Relaxed point defects in HfC2N4 (Pbcn)

Each is one defect in a periodic cell, named by the atoms that it adds and removes. Nearby atoms may have rearranged, and its site needn't be the most stable one. Unless it was free, the lattice is the bulk crystal's, which may come from another functional.

One interstitial Hf atom (C16Hf9N32, charge +3, atomic moments summing to 0.7 μB), loosely relaxed in r2SCAN:
57
Lattice="0 -8.2534 -5.9465 0 8.2534 -5.9465 9.2236 0 -5.9465" pbc="T T T"
Hf 9.11 0.896 -16.292
C 6.946 -1.201 -15.456
N 7.966 -0.538 -15.124
Hf 9.2 -0.989 -13.326
N 6.129 1.773 -12.884
Hf 8.777 -5.182 -12.789
N 8.065 -3.062 -12.778
C 6.864 -3.249 -12.519
C 7.057 1.125 -12.508
N 5.691 -3.493 -12.278
N 8.043 0.462 -12.103
N 3.453 3.387 -11.579
N 1.002 -0.552 -11.459
C 2.076 -1.142 -11.184
N 3.102 -1.712 -10.96
N 7.899 -5.51 -10.449
Hf 4.543 -3.092 -10.394
Hf 4.6 4.985 -10.414
C 6.864 -5.137 -9.906
N 6.037 -1.751 -9.871
N 5.984 6.419 -9.813
C 7.019 -1.148 -9.554
N 5.818 -4.734 -9.389
N 8.05 -0.524 -9.213
N 5.808 3.475 -9.197
C 6.963 3.067 -9.104
N 8.113 2.644 -8.924
N 3.442 4.694 -8.593
N 3.526 -3.487 -8.548
N 0.982 0.588 -8.511
C 2.405 5.324 -8.281
C 2.467 -2.924 -8.21
C 2.042 1.198 -8.23
N 3.277 -6.495 -8.08
N 3.043 1.796 -7.999
N 1.417 5.933 -7.992
N 1.434 -2.395 -7.892
Hf 4.715 -5.092 -7.532
Hf 9.206 -0.939 -7.43
Hf 4.425 3.177 -7.397
N 7.715 -2.243 -6.811
N 5.8 1.66 -6.816
C 6.734 -2.889 -6.577
C 6.912 1.268 -6.622
N 8.108 0.867 -6.416
N 5.707 -3.551 -6.306
N 3.415 3.574 -5.568
N 1.192 -5.813 -5.461
C 2.332 -5.347 -5.536
N 1.103 -0.605 -5.522
C 2.159 -1.241 -5.255
C 2.35 2.996 -5.251
N 3.151 -1.862 -5.03
N 1.334 2.428 -4.967
Hf 0.03 0.908 -4.388
N 1.131 0.654 -2.548
C 2.24 1.201 -2.331

One interstitial C atom (C17Hf8N32, charge +4), loosely relaxed in r2SCAN:
57
Lattice="0 -8.2534 -5.9465 0 8.2534 -5.9465 9.2236 0 -5.9465" pbc="T T T"
C 7.164 -1.253 -15.531
N 8.216 -0.657 -15.211
N 6.119 1.827 -13.019
N 7.771 -2.397 -12.786
C 7.105 1.222 -12.697
C 6.737 -2.94 -12.556
N 8.14 0.611 -12.358
N 5.653 -3.523 -12.272
N 1.065 -0.596 -11.64
N 3.538 3.482 -11.499
C 2.086 -1.264 -11.424
N 3.068 -1.923 -11.233
C 2.483 2.897 -11.175
C 5.12 -5.783 -10.92
N 1.484 2.319 -10.871
Hf 4.55 -3.01 -10.452
Hf 9.151 0.915 -10.475
Hf 4.654 5.151 -10.5
Hf 0.244 0.806 -10.251
N 7.84 2.481 -10.053
N 6.152 6.444 -9.891
N 5.657 -5.338 -9.758
N 5.971 -1.764 -9.795
C 6.83 2.983 -9.68
N 8.065 -5.89 -9.565
C 6.931 -5.628 -9.612
C 6.97 -1.137 -9.581
N 7.998 -0.498 -9.323
N 5.757 3.501 -9.273
N 3.602 -3.598 -8.638
N 3.421 4.802 -8.624
N 1.306 0.471 -8.518
C 2.339 5.395 -8.401
C 2.541 -3.01 -8.27
C 2.318 1.133 -8.191
N 1.313 5.957 -8.186
N 3.088 -6.493 -7.927
N 1.541 -2.448 -7.945
N 3.279 1.779 -7.898
Hf 4.549 3.394 -7.664
Hf 9.157 -0.922 -7.533
Hf 4.53 -5.138 -7.352
Hf 0.051 -1.057 -7.389
N 7.71 -2.26 -6.958
C 6.725 -2.883 -6.682
N 5.695 -3.518 -6.385
N 7.865 0.657 -6.198
C 6.833 1.204 -6.014
N 5.681 1.776 -5.956
N 1.099 -0.63 -5.549
C 2.186 -1.177 -5.276
N 3.909 3.098 -5.319
C 2.735 2.57 -5.099
N 3.235 -1.703 -5.039
N 1.63 2.221 -4.982
N 0.967 0.717 -2.608
C 2.047 1.245 -2.274

One interstitial C atom (C17Hf8N32, charge +3, atomic moments summing to 0.6 μB), loosely relaxed in r2SCAN:
57
Lattice="0 -8.2534 -5.9465 0 8.2534 -5.9465 9.2236 0 -5.9465" pbc="T T T"
C 7.132 -1.247 -15.541
N 8.172 -0.633 -15.221
N 6.134 1.814 -13.013
N 7.777 -2.376 -12.822
C 7.118 1.215 -12.687
C 6.733 -2.905 -12.592
N 5.643 -3.465 -12.314
N 8.148 0.602 -12.334
N 1.069 -0.604 -11.576
N 3.566 3.446 -11.532
C 2.09 -1.271 -11.342
C 2.511 2.861 -11.206
N 3.072 -1.929 -11.142
N 1.508 2.29 -10.905
Hf 4.58 -3.082 -10.456
Hf 9.162 0.875 -10.451
Hf 4.646 5.094 -10.479
Hf 0.142 0.881 -10.297
N 7.836 2.434 -10.02
N 6.132 6.422 -9.896
N 5.638 -5.2 -9.775
N 6.023 -1.847 -9.785
C 6.905 -5.463 -9.678
C 6.824 2.946 -9.664
N 8.031 -5.787 -9.642
C 7.009 -1.204 -9.557
N 8.025 -0.548 -9.287
N 5.752 3.471 -9.271
N 3.592 -3.581 -8.625
N 3.434 4.763 -8.591
N 1.229 0.533 -8.53
C 2.536 -2.984 -8.274
C 2.375 5.387 -8.337
C 2.267 1.156 -8.214
N 1.369 5.978 -8.091
N 3.115 -6.494 -7.961
N 1.536 -2.41 -7.967
N 3.257 1.763 -7.928
Hf 4.575 3.341 -7.613
Hf 9.17 -0.901 -7.465
Hf 4.569 -5.132 -7.401
Hf 0.043 -1.033 -7.421
N 7.752 -2.288 -6.931
C 6.756 -2.899 -6.667
N 5.716 -3.523 -6.38
N 7.904 0.684 -6.19
C 6.856 1.262 -6.071
N 5.768 1.903 -6.031
N 1.108 -0.657 -5.555
N 3.854 3.098 -5.363
C 2.181 -1.229 -5.276
C 2.668 2.609 -5.135
N 3.215 -1.78 -5.035
N 1.569 2.245 -4.992
C 5.014 2.343 -4.925
N 0.992 0.695 -2.593
C 2.073 1.232 -2.282

N in place of one Hf atom (C16Hf7N33, charge +3, atomic moments summing to 1.5 μB), loosely relaxed in r2SCAN:
56
Lattice="0 -8.2534 -5.9465 0 8.2534 -5.9465 9.2236 0 -5.9465" pbc="T T T"
N 7.93 0.736 -16.265
N 7.855 -0.348 -15.393
N 7.724 -2.275 -13.153
N 6.102 1.796 -12.93
C 6.756 -2.821 -12.717
C 7.109 1.234 -12.604
N 5.739 -3.404 -12.283
N 8.154 0.646 -12.27
N 1.628 0.06 -11.672
C 2.706 2.221 -11.455
N 3.515 3.16 -11.521
N 1.768 1.438 -11.431
C 2.577 -0.72 -11.281
N 3.382 -1.53 -10.982
Hf 4.491 4.871 -10.485
Hf 4.687 -3.119 -10.428
N 7.74 2.319 -9.861
N 5.921 6.422 -9.901
N 7.805 -6.279 -9.81
C 6.757 -5.615 -9.653
N 6.181 -1.848 -9.737
C 6.844 7.122 -9.729
C 6.745 2.912 -9.576
N 5.858 -4.842 -9.419
C 7.145 -1.222 -9.402
N 5.697 3.524 -9.251
N 8.152 -0.561 -9.058
N 3.587 -3.45 -8.58
N 1.229 0.562 -8.454
N 3.428 4.81 -8.525
C 2.535 -2.826 -8.31
C 2.21 1.258 -8.253
N 3.246 -6.438 -8.186
N 1.527 -2.217 -8.076
N 3.198 1.949 -8.102
C 2.431 5.448 -8.133
N 1.474 6.058 -7.744
Hf 4.655 -5.08 -7.489
Hf 0.029 -0.892 -7.435
Hf 4.577 3.387 -7.419
N 6.063 1.88 -6.781
N 7.786 -2.243 -6.715
C 6.777 -2.869 -6.535
N 5.713 -3.506 -6.311
C 6.923 1.247 -6.3
N 7.857 0.522 -5.748
N 0.991 -0.751 -5.533
N 3.509 3.596 -5.539
C 2.03 -1.4 -5.281
C 2.48 2.931 -5.245
N 3.024 -2.033 -5.073
N 1.507 2.284 -4.997
Hf 0.003 0.933 -4.429
N 1.088 0.702 -2.54
C 2.19 1.264 -2.382
Hf 0.042 -0.82 -1.312

N in place of one Hf atom (C16Hf7N33, charge -1), loosely relaxed in r2SCAN:
56
Lattice="0 -8.2534 -5.9465 0 8.2534 -5.9465 9.2236 0 -5.9465" pbc="T T T"
N 8.014 -0.938 -14.982
N 6.085 1.735 -12.898
N 7.937 -2.527 -12.593
C 7.079 1.146 -12.586
C 6.863 -3.012 -12.438
N 5.727 -3.52 -12.238
N 8.108 0.541 -12.236
N 1.354 -0.666 -11.72
N 3.552 3.498 -11.626
C 2.387 -1.138 -11.299
N 3.427 -1.631 -10.894
N 8.505 -7.136 -10.687
Hf 4.601 5.06 -10.514
Hf 4.626 -3.158 -10.429
Hf 9.179 0.91 -10.386
N 7.85 -6.317 -9.955
N 5.928 6.53 -10.007
C 6.753 -5.684 -9.886
N 7.773 2.395 -9.915
N 6.186 -1.998 -9.674
C 6.77 2.978 -9.613
N 5.833 -5.019 -9.504
C 6.972 6.912 -9.517
C 7.095 -1.259 -9.425
N 5.73 3.577 -9.281
N 8.041 -0.504 -9.128
N 3.593 -3.604 -8.591
N 3.44 4.85 -8.637
C 2.349 5.405 -8.4
C 2.522 -3.026 -8.256
N 1.342 0.421 -8.181
N 1.304 5.945 -8.182
C 2.313 1.128 -8.11
N 3.225 -6.529 -8.034
N 1.505 -2.486 -7.954
N 3.296 1.857 -8.025
Hf 4.488 3.365 -7.53
Hf 4.611 -5.101 -7.376
Hf 0.053 -1.013 -7.43
N 6.051 1.906 -6.843
N 7.826 -2.192 -6.729
C 6.846 -2.865 -6.571
N 5.824 -3.547 -6.382
C 7.003 1.371 -6.436
N 8.087 0.791 -5.981
N 3.445 3.576 -5.604
C 2.281 -4.981 -5.5
N 1.125 -5.155 -5.362
N 1.005 -0.724 -5.401
C 2.422 2.926 -5.296
C 2.098 -1.277 -5.226
N 3.161 -1.816 -5.097
N 1.441 2.301 -5.013
N 1.036 0.737 -2.541
C 2.15 1.245 -2.295
Hf 0.086 -0.862 -1.39

N in place of one Hf atom (C16Hf7N33, charge -3), loosely relaxed in r2SCAN:
56
Lattice="0 -8.2534 -5.9465 0 8.2534 -5.9465 9.2236 0 -5.9465" pbc="T T T"
N 7.942 -0.813 -15.02
N 5.981 1.603 -12.771
N 7.891 5.686 -12.794
N 7.874 -2.502 -12.63
C 7.025 1.069 -12.53
C 6.86 5.137 -12.544
C 6.798 -2.976 -12.432
N 8.108 0.522 -12.252
N 5.783 4.563 -12.266
N 5.668 -3.47 -12.207
N 1.288 -0.795 -11.735
C 2.291 -1.285 -11.254
N 3.295 -1.786 -10.79
Hf 4.596 4.997 -10.477
Hf 9.218 0.803 -10.404
Hf 4.622 -3.263 -10.344
N 8.176 -4.849 -10.034
N 5.937 6.463 -10.038
N 7.777 2.242 -9.862
N 6.039 -1.874 -9.73
C 7.055 -4.891 -9.607
C 6.776 2.851 -9.602
C 6.94 6.957 -9.565
C 7.085 -1.318 -9.546
N 8.158 -0.742 -9.327
N 5.742 3.48 -9.321
N 5.847 -4.776 -9.218
N 3.443 -3.698 -8.561
N 3.54 4.792 -8.613
C 2.414 5.296 -8.383
C 2.359 -3.143 -8.274
N 1.38 0.314 -8.235
C 2.298 1.098 -8.158
N 1.343 5.78 -8.181
N 3.259 -6.653 -8.061
N 3.227 1.881 -8.071
N 1.323 -2.613 -8.01
Hf 4.634 -5.164 -7.462
Hf 0 -1.014 -7.502
Hf 9.22 -0.975 -7.354
Hf 4.604 3.225 -7.441
N 5.987 1.887 -6.818
C 6.939 1.137 -6.705
N 7.885 0.387 -6.6
N 3.375 -4.754 -5.703
N 3.449 3.492 -5.572
N 1.041 -0.767 -5.516
C 2.174 -4.862 -5.307
C 2.128 -1.319 -5.309
C 2.42 2.857 -5.289
N 3.188 -1.853 -5.138
N 1.423 2.242 -5.026
N 1.024 -4.792 -4.945
N 0.127 -5.503 -4.19
N 1.117 0.539 -2.622
C 2.208 1.078 -2.348

N in place of one Hf atom (C16Hf7N33, charge -5), loosely relaxed in r2SCAN:
56
Lattice="0 -8.2534 -5.9465 0 8.2534 -5.9465 9.2236 0 -5.9465" pbc="T T T"
N 8.503 -1.943 -15.497
N 7.28 1.648 -15.138
N 7.994 0.659 -14.865
Hf 9.033 -0.664 -13.836
N 7.968 5.743 -12.872
N 7.669 -2.038 -12.779
N 5.869 1.697 -12.582
C 6.673 -2.631 -12.513
C 6.935 1.194 -12.374
N 5.619 -3.251 -12.216
N 8.041 0.677 -12.142
N 1.355 -0.665 -11.792
C 2.345 -1.154 -11.269
N 3.332 -1.644 -10.767
Hf 4.631 5.144 -10.559
Hf 4.62 -3.217 -10.286
N 6.14 6.438 -10.147
C 7.336 6.383 -9.86
N 7.844 2.359 -9.788
N 6.073 -1.837 -9.647
C 6.841 2.987 -9.579
C 6.489 -5.769 -9.47
C 7.118 -1.263 -9.527
N 5.6 -4.823 -9.357
N 8.196 -0.679 -9.351
N 5.8 3.623 -9.341
N 3.594 4.967 -8.673
N 3.42 -3.553 -8.513
C 2.467 5.458 -8.435
N 1.545 0.418 -8.343
C 2.363 -2.931 -8.169
C 2.446 1.196 -8.209
N 1.395 5.932 -8.213
N 3.378 1.989 -8.073
N 3.249 -6.587 -8.049
N 1.375 -2.364 -7.855
Hf 4.657 3.401 -7.474
Hf 4.568 -5.063 -7.441
N 6.088 2.113 -6.788
C 6.919 -3.038 -6.696
C 6.984 1.294 -6.704
N 7.877 0.476 -6.625
N 5.834 -3.589 -6.437
N 3.514 -4.642 -5.686
N 1.105 -0.569 -5.607
N 3.407 3.664 -5.641
C 2.177 -1.132 -5.399
C 2.276 -4.806 -5.338
C 2.398 3.005 -5.341
N 3.242 -1.674 -5.202
N 1.418 2.37 -5.058
N 1.151 -4.936 -5.008
Hf 0.01 0.888 -4.501
N 1.097 0.65 -2.626
C 2.189 1.169 -2.343
Hf 0.023 -0.857 -1.406

N in place of one Hf atom (C16Hf7N33, charge +4, atomic moments summing to 0.7 μB), loosely relaxed in r2SCAN:
56
Lattice="0 -8.2534 -5.9465 0 8.2534 -5.9465 9.2236 0 -5.9465" pbc="T T T"
N 7.534 -0.017 -15.515
N 7.703 -2.23 -13.132
N 6.209 1.763 -12.993
C 6.733 -2.796 -12.72
C 7.19 1.201 -12.593
N 5.713 -3.397 -12.308
N 8.213 0.612 -12.196
N 1.555 0.051 -11.632
N 3.511 3.123 -11.561
C 2.681 2.197 -11.478
N 1.737 1.429 -11.446
C 2.507 -0.726 -11.244
N 3.317 -1.53 -10.942
N 7.717 -7.395 -10.513
Hf 4.49 4.783 -10.517
Hf 4.662 -3.072 -10.428
N 7.847 -6.107 -10.214
N 6.002 6.341 -9.958
C 6.801 7.186 -9.892
N 6.166 -1.804 -9.762
N 7.753 2.375 -9.793
C 6.86 -5.478 -9.71
C 6.739 2.948 -9.54
N 5.958 -4.768 -9.392
C 7.116 -1.177 -9.39
N 5.67 3.532 -9.239
N 8.112 -0.518 -9.013
N 3.637 -3.504 -8.567
N 3.391 4.764 -8.59
N 1.181 0.428 -8.329
N 3.319 -6.524 -8.192
C 2.593 -2.909 -8.212
C 2.143 1.175 -8.177
C 2.401 5.408 -8.197
N 3.101 1.913 -8.071
N 1.596 -2.33 -7.876
N 1.452 6.024 -7.808
Hf 4.696 -5.15 -7.491
Hf 4.5 3.399 -7.425
Hf 0.155 -1.018 -7.143
N 6.028 1.884 -6.977
N 7.81 -2.298 -6.713
C 6.806 -2.933 -6.537
C 6.913 1.271 -6.539
N 5.746 -3.571 -6.305
N 7.772 0.511 -5.891
N 3.523 3.602 -5.516
N 1.059 -0.763 -5.305
C 2.488 2.954 -5.201
C 2.152 -1.346 -5.114
N 3.187 -1.925 -4.989
N 1.511 2.324 -4.935
Hf 0.012 0.991 -4.34
N 1.118 0.686 -2.491
C 2.241 1.211 -2.364
Hf 0.048 -0.874 -1.334

N in place of one Hf atom (C16Hf7N33, charge +2, atomic moments summing to 0.8 μB), loosely relaxed in r2SCAN:
56
Lattice="0 -8.2534 -5.9465 0 8.2534 -5.9465 9.2236 0 -5.9465" pbc="T T T"
N 7.963 0.747 -16.282
N 7.87 -0.34 -15.414
N 7.685 -2.219 -13.175
N 6.089 1.79 -12.914
C 6.727 -2.79 -12.742
C 7.09 1.213 -12.583
N 5.719 -3.389 -12.297
N 8.121 0.613 -12.238
N 1.632 0.067 -11.664
C 2.705 2.232 -11.453
N 3.51 3.173 -11.528
N 1.767 1.449 -11.432
C 2.577 -0.712 -11.261
N 3.379 -1.524 -10.961
Hf 4.5 4.876 -10.477
Hf 4.687 -3.135 -10.441
Hf 9.213 0.929 -10.377
N 7.737 2.308 -9.854
N 5.933 6.438 -9.929
N 7.818 -6.269 -9.828
C 6.856 7.137 -9.753
C 6.76 -5.623 -9.664
N 6.184 -1.862 -9.731
C 6.737 2.903 -9.581
N 5.857 -4.856 -9.426
C 7.148 -1.236 -9.401
N 5.689 3.516 -9.271
N 8.158 -0.576 -9.058
N 3.593 -3.478 -8.582
N 3.464 4.876 -8.538
N 1.182 0.6 -8.401
C 2.518 -2.892 -8.291
N 3.26 -6.464 -8.179
C 2.184 1.255 -8.206
C 2.457 5.481 -8.138
N 1.495 -2.327 -8.031
N 3.194 1.925 -8.028
N 1.483 6.063 -7.738
Hf 4.653 -5.086 -7.505
Hf 0.08 -0.865 -7.469
Hf 4.504 3.303 -7.454
N 6.106 1.918 -6.782
N 7.794 -2.245 -6.708
C 6.784 -2.874 -6.536
N 5.722 -3.513 -6.318
C 6.961 1.273 -6.312
N 7.887 0.531 -5.764
N 1.009 -0.738 -5.535
N 3.487 3.603 -5.532
C 2.05 -1.384 -5.295
C 2.46 2.937 -5.242
N 3.046 -2.019 -5.096
N 1.485 2.295 -4.987
N 1.084 0.711 -2.537
C 2.194 1.258 -2.379
Hf 0.056 -0.821 -1.322

N in place of one Hf atom (C16Hf7N33, charge -2, atomic moments summing to 0.7 μB), loosely relaxed in r2SCAN:
56
Lattice="0 -8.2534 -5.9465 0 8.2534 -5.9465 9.2236 0 -5.9465" pbc="T T T"
N 7.965 -0.765 -15.033
N 5.991 1.607 -12.779
N 7.848 5.684 -12.796
N 7.868 -2.5 -12.672
C 6.792 -2.964 -12.456
C 7.035 1.065 -12.536
C 6.817 5.137 -12.546
N 8.112 0.516 -12.26
N 5.736 4.56 -12.271
N 5.663 -3.454 -12.21
N 1.272 -0.756 -11.724
C 2.278 -1.248 -11.264
N 3.292 -1.753 -10.811
Hf 4.58 -3.217 -10.384
Hf 9.218 0.793 -10.407
Hf 4.646 5.049 -10.436
N 8.179 -4.771 -10.09
N 5.94 6.503 -10.001
N 7.773 2.23 -9.878
N 6.058 -1.931 -9.706
C 7.063 -4.937 -9.612
C 6.776 2.845 -9.612
C 7.093 -1.35 -9.537
C 6.957 7.002 -9.548
N 8.159 -0.758 -9.327
N 5.745 3.481 -9.329
N 5.894 -4.856 -9.231
N 3.49 -3.706 -8.55
N 3.544 4.806 -8.613
C 2.418 5.3 -8.366
C 2.401 -3.146 -8.269
N 1.383 0.318 -8.245
C 2.297 1.107 -8.162
N 3.216 1.903 -8.077
N 1.342 5.769 -8.146
N 3.242 -6.647 -8.038
N 1.365 -2.616 -8.01
Hf 0.025 -1.024 -7.506
Hf 4.625 -5.202 -7.441
Hf 9.197 -0.989 -7.35
Hf 4.606 3.224 -7.442
N 5.996 1.898 -6.814
C 6.946 1.145 -6.704
N 7.893 0.396 -6.594
N 3.33 -4.844 -5.645
N 3.464 3.48 -5.553
N 1.046 -0.78 -5.52
C 2.161 -4.912 -5.273
C 2.123 -1.354 -5.323
C 2.435 2.841 -5.27
N 3.171 -1.917 -5.167
N 0.973 -4.726 -4.995
N 1.441 2.223 -5.004
N 0.113 -5.435 -4.216
N 1.114 0.529 -2.611
C 2.195 1.073 -2.335

N in place of one Hf atom (C16Hf7N33, charge -4, atomic moments summing to 0.7 μB), loosely relaxed in r2SCAN:
56
Lattice="0 -8.2534 -5.9465 0 8.2534 -5.9465 9.2236 0 -5.9465" pbc="T T T"
N 8.472 -1.792 -15.479
N 7.264 1.596 -15.235
N 8.055 0.692 -14.919
Hf 9.113 -0.713 -13.753
N 7.688 -2.031 -12.746
N 5.909 1.749 -12.618
C 6.689 -2.628 -12.495
C 6.984 1.254 -12.44
N 8.104 0.745 -12.251
N 5.634 -3.248 -12.212
N 1.352 -0.66 -11.801
C 2.337 -1.151 -11.284
N 3.327 -1.647 -10.783
Hf 4.617 5.156 -10.534
Hf 4.596 -3.184 -10.315
N 6.106 6.478 -10.122
N 7.834 2.345 -9.832
C 7.299 6.475 -9.838
N 6.08 -1.877 -9.647
C 6.838 2.982 -9.607
C 7.115 -1.281 -9.537
C 6.518 -5.735 -9.424
N 8.182 -0.676 -9.372
N 5.807 3.629 -9.354
N 5.604 -4.863 -9.344
N 3.591 4.954 -8.653
N 3.418 -3.567 -8.527
C 2.457 5.433 -8.413
N 1.552 0.414 -8.32
C 2.362 -2.949 -8.189
C 2.464 1.186 -8.197
N 1.382 5.896 -8.193
N 3.399 1.97 -8.074
N 3.233 -6.585 -8.016
N 1.369 -2.385 -7.875
Hf 4.688 3.388 -7.474
Hf 4.519 -5.05 -7.381
N 7.928 -2.497 -6.924
N 6.121 2.118 -6.776
C 6.875 -3.014 -6.692
C 7.015 1.294 -6.701
N 7.904 0.473 -6.622
N 5.782 -3.554 -6.436
N 3.479 -4.652 -5.648
N 1.054 -0.617 -5.649
N 3.45 3.63 -5.628
C 2.13 -1.168 -5.407
C 2.24 -4.812 -5.286
C 2.441 2.968 -5.326
N 3.194 -1.693 -5.181
N 1.118 -4.934 -4.951
N 1.463 2.332 -5.041
Hf 0.009 0.885 -4.516
N 1.113 0.618 -2.653
C 2.189 1.153 -2.341
Hf 0.012 -0.877 -1.422

N in place of one C atom (C15Hf8N33, charge +1), loosely relaxed in r2SCAN:
56
Lattice="0 -8.2534 -5.9465 0 8.2534 -5.9465 9.2236 0 -5.9465" pbc="T T T"
Hf 9.148 0.937 -16.443
C 7.103 -1.21 -15.513
N 8.16 -0.604 -15.206
Hf 9.192 -0.963 -13.327
N 6.055 1.783 -12.844
N 7.849 -2.392 -12.748
C 7.073 1.218 -12.574
C 6.821 -2.943 -12.5
N 8.135 0.633 -12.273
N 5.75 -3.516 -12.226
N 1.074 -0.631 -11.546
N 3.497 3.498 -11.492
C 2.126 -1.226 -11.233
C 2.453 2.892 -11.18
N 3.135 -1.799 -10.94
N 1.449 2.303 -10.892
Hf 4.58 -3.186 -10.372
Hf 4.628 5.07 -10.408
N 7.751 -5.916 -9.901
N 6.022 -1.776 -9.874
N 7.787 2.351 -9.87
N 6.097 6.456 -9.834
C 6.742 -5.342 -9.601
C 7.043 -1.208 -9.609
C 6.782 2.93 -9.586
N 5.695 -4.752 -9.28
N 8.103 -0.623 -9.314
N 5.731 3.526 -9.267
N 3.486 4.7 -8.562
N 3.495 -3.509 -8.531
N 1.154 0.668 -8.535
N 2.174 1.217 -8.263
C 2.433 5.308 -8.269
C 2.456 -2.888 -8.239
N 1.458 -2.28 -7.984
N 3.171 1.745 -8.028
N 1.426 5.894 -8.012
N 3.152 -6.466 -7.948
Hf 9.214 -0.957 -7.472
Hf 4.598 -5.068 -7.409
Hf 4.684 3.308 -7.403
N 7.773 -2.341 -6.918
N 5.981 1.737 -6.938
C 7.009 1.19 -6.663
C 6.763 -2.913 -6.628
N 8.081 0.626 -6.36
N 5.71 -3.502 -6.308
N 1.137 -0.599 -5.591
N 3.509 3.506 -5.61
C 2.189 -1.189 -5.271
C 2.449 2.924 -5.293
N 3.201 -1.759 -4.984
N 1.438 2.35 -5.019
Hf 0.004 0.934 -4.464
N 1.096 0.617 -2.615
C 2.146 1.211 -2.293

Hf in place of one N atom (C16Hf9N31, charge +1), loosely relaxed in r2SCAN:
56
Lattice="0 -8.2534 -5.9465 0 8.2534 -5.9465 9.2236 0 -5.9465" pbc="T T T"
Hf 9.175 0.832 -16.376
C 6.991 -1.143 -15.461
N 8.059 -0.512 -15.182
N 5.983 1.763 -12.687
C 6.982 1.146 -12.472
N 5.894 -3.507 -12.224
C 7.066 -3.128 -12.209
N 8.042 0.505 -12.222
N 5.74 4.702 -12.189
N 8.245 -2.749 -12.139
N 1.168 -0.581 -11.606
C 2.201 -1.22 -11.278
N 3.184 -1.841 -10.998
Hf 4.601 -3.246 -10.384
Hf 4.532 5.062 -10.388
N 8.133 -5.512 -9.977
N 7.854 2.394 -9.857
N 6.009 -1.818 -9.785
N 5.996 6.505 -9.729
C 6.98 -5.182 -9.604
C 6.85 2.995 -9.586
C 7.011 -1.21 -9.542
N 5.874 -4.816 -9.266
N 8.076 -0.614 -9.273
N 5.801 3.596 -9.294
C 2.055 4.779 -9.018
N 3.323 4.608 -8.667
N 3.509 -3.567 -8.557
N 1.138 0.565 -8.599
C 2.446 -2.963 -8.269
C 2.201 1.176 -8.3
N 1.432 -2.379 -8.015
N 3.21 1.743 -8.012
N 3.141 -6.522 -7.928
Hf 4.572 3.278 -7.55
Hf 0.042 -0.922 -7.401
Hf 4.466 -5.069 -7.219
N 6.096 1.827 -6.956
N 7.813 -2.412 -6.866
C 7.083 1.219 -6.671
C 6.796 -2.979 -6.559
N 8.135 0.588 -6.341
N 1.165 -0.574 -5.634
N 3.579 3.472 -5.592
N 3.278 -4.645 -5.548
C 2.29 -1.066 -5.357
C 2.513 2.885 -5.29
C 2.044 -4.529 -5.154
N 3.34 -1.561 -5.091
N 1.496 2.319 -5.012
Hf 0.285 -3.778 -4.483
Hf 0.004 0.945 -4.462
N 1.013 -2.763 -2.738
N 1.167 0.46 -2.676
C 2.18 1.107 -2.318
Hf 0.028 -1.067 -1.581

Hf in place of one N atom (C16Hf9N31, charge +3), loosely relaxed in r2SCAN:
56
Lattice="0 -8.2534 -5.9465 0 8.2534 -5.9465 9.2236 0 -5.9465" pbc="T T T"
N 8.184 -0.678 -15.295
N 8.066 2.454 -15.191
Hf 9.217 -0.972 -13.419
N 7.693 -2.146 -12.719
N 5.919 1.707 -12.728
C 7.01 1.279 -12.582
C 6.738 -2.831 -12.498
N 8.224 0.887 -12.452
N 5.741 -3.534 -12.234
N 1.175 -0.661 -11.578
N 3.431 3.473 -11.455
C 2.222 -1.292 -11.29
C 2.407 2.876 -11.07
N 3.213 -1.897 -11.025
N 1.421 2.301 -10.689
Hf 0.035 0.76 -10.519
Hf 4.619 -3.293 -10.39
Hf 9.208 0.879 -10.363
Hf 4.577 5.1 -10.396
N 7.802 2.332 -9.915
N 6.057 6.469 -9.853
N 6.026 -1.877 -9.814
C 7.028 -1.271 -9.589
C 6.805 2.93 -9.625
C 7.099 7.004 -9.627
C 6.923 -5.325 -9.265
N 8.087 -0.646 -9.338
N 5.766 3.541 -9.302
N 5.795 -4.856 -9.223
N 3.474 -3.569 -8.568
N 3.496 4.72 -8.531
C 2.47 -2.866 -8.333
N 3.402 1.658 -8.154
C 2.39 5.199 -8.23
N 1.506 -2.181 -8.143
C 2.225 1.767 -8.086
N 3.127 -6.514 -7.922
N 1.298 5.625 -7.938
Hf 0.208 2.289 -7.602
Hf 4.74 3.216 -7.477
Hf 4.483 -5.061 -7.349
N 7.739 -2.386 -6.931
N 6.115 1.791 -6.876
C 6.716 -2.936 -6.63
C 7.105 1.191 -6.614
N 5.667 -3.526 -6.308
N 8.158 0.58 -6.31
N 1.094 -0.553 -5.656
N 1.168 2.48 -5.569
N 3.449 3.397 -5.605
C 2.312 2.945 -5.545
C 2.133 -1.176 -5.323
N 3.117 -1.78 -5.02
N 1.122 0.537 -2.687
C 2.153 1.145 -2.314
Hf 0.001 -1.045 -1.537
